Relaxed structures from a DFT study of gaseous GeF4(thf); name: tetrafluoro(tetrahydrofuran)germanium

They can include metastable forms and fragments. An ion may have rearranged or come apart. Learned potentials proposed many of the starting structures.

The neutral form of GeF4(thf) (4 C, 4 F, 1 Ge, 8 H and 1 O atoms, singlet), relaxed in ωB97X-D3(BJ):
18
pbc="F F F"
Ge -2.168 -1.066 -0.18
F -1.453 -1.403 1.355
F -1.589 -1.986 -1.514
F -3.646 -1.923 0.059
F -2.853 0.497 -0.402
C 1.81 -0.014 0.363
C 1.312 1.428 0.24
C -0.196 1.243 0.214
O -0.391 -0.012 -0.5
C 0.854 -0.773 -0.547
H 1.707 -0.367 1.4
H 2.858 -0.142 0.057
H 1.632 2.072 1.071
H 1.66 1.883 -0.701
H -0.615 1.133 1.227
H -0.751 2.017 -0.329
H 0.649 -1.799 -0.217
H 1.181 -0.789 -1.597

The cation of GeF4(thf) (4 C, 4 F, 1 Ge, 8 H and 1 O atoms, charge +1, doublet), relaxed in ωB97X-D3(BJ):
18
pbc="F F F"
Ge -2.424 -1.853 1.1
F -1.693 -0.301 1.01
F -1.458 -2.791 0.059
F -2.324 -2.418 2.683
F -4.006 -1.746 0.535
C 1.557 0.088 0.233
C 1.391 1.599 0.008
C 0.054 1.676 -0.712
O -0.102 0.446 -1.41
C 0.874 -0.503 -0.989
H 1.035 -0.242 1.145
H 2.607 -0.225 0.304
H 1.381 2.175 0.943
H 2.187 2.005 -0.636
H -0.828 1.67 -0.026
H -0.135 2.48 -1.446
H 0.352 -1.475 -0.913
H 1.534 -0.584 -1.888

The anion of GeF4(thf) (4 C, 4 F, 1 Ge, 8 H and 1 O atoms, charge -1, doublet), relaxed in ωB97X-D3(BJ):
18
pbc="F F F"
Ge -3.048 0.389 0.314
F -1.763 1.199 -0.739
F -2.576 -1.252 -0.161
F -2.12 0.594 1.81
F -4.593 -0.129 1.158
C 0.799 -0.865 0.53
C 1.178 0.627 0.675
C 1.551 1.046 -0.76
O 1.827 -0.163 -1.467
C 0.853 -1.093 -0.984
H -0.198 -1.081 0.937
H 1.534 -1.508 1.041
H 0.33 1.215 1.053
H 2.029 0.756 1.363
H 0.7 1.567 -1.233
H 2.449 1.681 -0.823
H -0.132 -0.881 -1.436
H 1.179 -2.103 -1.277

The neutral form of GeF3(thf) (4 C, 3 F, 1 Ge, 8 H and 1 O atoms, doublet), relaxed in ωB97X-D3(BJ):
17
pbc="F F F"
Ge -1.744 -1.778 0.012
F -2.982 -2.943 -0.414
F -1.401 -1.033 -1.528
F -2.669 -0.574 0.862
C 1.191 0.635 -0.877
C 0.188 1.479 -0.059
C 0.021 0.685 1.232
O 0.166 -0.691 0.82
C 1.257 -0.707 -0.126
H 2.186 1.103 -0.917
H 0.839 0.494 -1.907
H -0.777 1.542 -0.581
H 0.544 2.502 0.132
H -0.958 0.788 1.714
H 0.82 0.903 1.962
H 1.127 -1.587 -0.771
H 2.193 -0.818 0.445

The cation of GeF3(thf) (4 C, 3 F, 1 Ge, 8 H and 1 O atoms, charge +1, singlet), relaxed in ωB97X-D3(BJ):
17
pbc="F F F"
Ge -1.62 -1.699 0.693
F -1.229 -3.04 -0.243
F -3.122 -1.009 0.384
F -1.327 -1.936 2.332
C 1.624 0.614 -0.308
C 0.483 1.598 -0.596
C -0.675 1.056 0.214
O -0.441 -0.433 0.13
C 0.958 -0.747 -0.348
H 2.063 0.799 0.684
H 2.429 0.674 -1.055
H 0.23 1.612 -1.668
H 0.727 2.624 -0.289
H -1.676 1.235 -0.199
H -0.632 1.311 1.282
H 0.838 -1.165 -1.356
H 1.369 -1.494 0.343

The anion of GeF3(thf) (4 C, 3 F, 1 Ge, 8 H and 1 O atoms, charge -1, singlet), relaxed in ωB97X-D3(BJ):
17
pbc="F F F"
Ge -3.298 -0.521 -0.519
F -2.439 0.403 -1.833
F -1.861 -1.579 -0.139
F -2.923 0.698 0.783
C 0.852 0.212 -0.964
C 0.388 1.102 0.212
C 0.612 0.208 1.436
O 1.689 -0.662 1.077
C 1.405 -1.046 -0.27
H 1.632 0.714 -1.56
H 0.009 -0.035 -1.625
H -0.667 1.393 0.118
H 1.006 2.013 0.283
H -0.299 -0.381 1.643
H 0.91 0.753 2.345
H 0.643 -1.844 -0.275
H 2.341 -1.428 -0.711
